Relaxed structures from a DFT study of the aqueous cleavage of the Si-O bond of Si(OSiH3)3-OH (a cluster model of SiO2) by acid hydrolysis with H3O⁺; 3 further explicit waters

They can include metastable forms and fragments. Learned potentials proposed many of the starting structures.

The reactants' complex (19 H, 8 O and 4 Si atoms, charge +1, singlet), relaxed in B3LYP-D4 in a continuum of water:
31
pbc="F F F"
Si 1.604 1.98 1.837
O 0.7 1.03 0.806
Si 0.885 -0.385 0.002
O 0.166 -0.208 -1.457
Si 0.387 0.716 -2.829
O 2.463 -0.651 -0.203
Si 3.753 -1.615 -0.558
O 0.219 -1.621 0.798
O -3.147 -0.082 0.398
O -1.846 2.088 0.042
O -1.923 -1.207 2.432
O -2.331 -1.584 -1.499
H 0.701 3.043 2.327
H 2.101 1.153 2.96
H 2.742 2.566 1.094
H 0.692 2.111 -2.437
H 1.506 0.153 -3.617
H -0.874 0.648 -3.596
H 3.648 -2.081 -1.961
H 3.768 -2.78 0.358
H 4.98 -0.809 -0.38
H -2.75 -0.503 1.225
H -2.661 0.818 0.265
H -2.775 -1.432 -2.348
H -0.547 -1.484 1.407
H -0.94 1.869 0.343
H -2.138 2.822 0.604
H -2.337 -2.005 2.799
H -1.749 -0.628 3.193
H -1.423 -1.235 -1.612
H -2.876 -0.688 -0.392

The products' complex (19 H, 8 O and 4 Si atoms, charge +1, singlet), relaxed in B3LYP-D4 in a continuum of water:
31
pbc="F F F"
Si 1.701 1.619 -1.892
O 0.729 0.862 -0.764
Si 0.878 -0.092 0.547
O 2.097 0.398 1.477
Si 2.867 1.39 2.549
O -0.526 -0.059 1.37
Si -1.432 0.973 2.322
O -2.192 -1.506 -1.801
O 0.176 -2.093 -2.579
O -2.071 1.038 -1.439
O 1.151 -1.594 -0.027
O -2.124 -2.379 0.619
H 2.632 0.629 -2.477
H 0.797 2.167 -2.924
H 2.458 2.704 -1.227
H 3.773 0.56 3.373
H 3.639 2.403 1.795
H 1.857 2.055 3.406
H -2.848 0.589 2.147
H -1.017 0.808 3.732
H -1.2 2.366 1.878
H -2.231 -1.881 -0.848
H 0.647 -2.036 -1.718
H -1.267 -1.771 -2.171
H -2.188 -0.486 -1.706
H -2.23 1.576 -2.231
H -1.122 1.152 -1.232
H 1.328 -2.334 0.573
H 0.286 -3.009 -2.88
H -2.977 -2.37 1.083
H -1.591 -1.678 1.043

An intermediate (19 H, 8 O and 4 Si atoms, charge +1, singlet), relaxed in B3LYP-D4 in a continuum of water:
31
pbc="F F F"
Si 2.628 1.039 -1.414
O 1.128 0.444 -1.107
Si -0.079 0.152 -0.055
O 0.283 -0.055 1.521
Si 0.54 -1.09 2.773
O -1.63 0.242 -0.544
Si -3.06 1.004 -0.237
O -0.053 -1.618 -0.481
O -0.11 3.65 -1.689
O -1.995 -3.112 0.37
O -0.189 2.061 0.372
O 2.213 -2.886 -0.441
H 2.631 1.607 -2.781
H 2.973 2.092 -0.428
H 3.615 -0.064 -1.326
H -0.638 -1.973 2.952
H 0.75 -0.277 3.992
H 1.742 -1.919 2.508
H -3.245 1.179 1.223
H -3.091 2.325 -0.907
H -4.137 0.147 -0.78
H 2.603 -2.84 0.447
H -0.221 3.142 -2.509
H 0.826 -2.121 -0.468
H -0.836 4.295 -1.696
H -2.838 -2.897 -0.061
H -2.146 -2.94 1.314
H 0.441 2.379 1.039
H -0.165 2.706 -0.408
H 2.867 -2.462 -1.021
H -0.81 -2.211 -0.161
